Relaxed crystal structures

NaYAu2As2 (Pnnm), relaxed in r2SCAN+rVV10:
{"group": "Pnnm", "cell": {"a": 7.736, "b": 7.543, "c": 4.346}, "sites": [["Y", "2a", 0, 0, 0], ["Na", "2d", 0, 0.5, 0.5], ["Au", "4g", 0.2461, 0.3355, 0], ["As", "4g", 0.2859, 0.6689, 0]]}
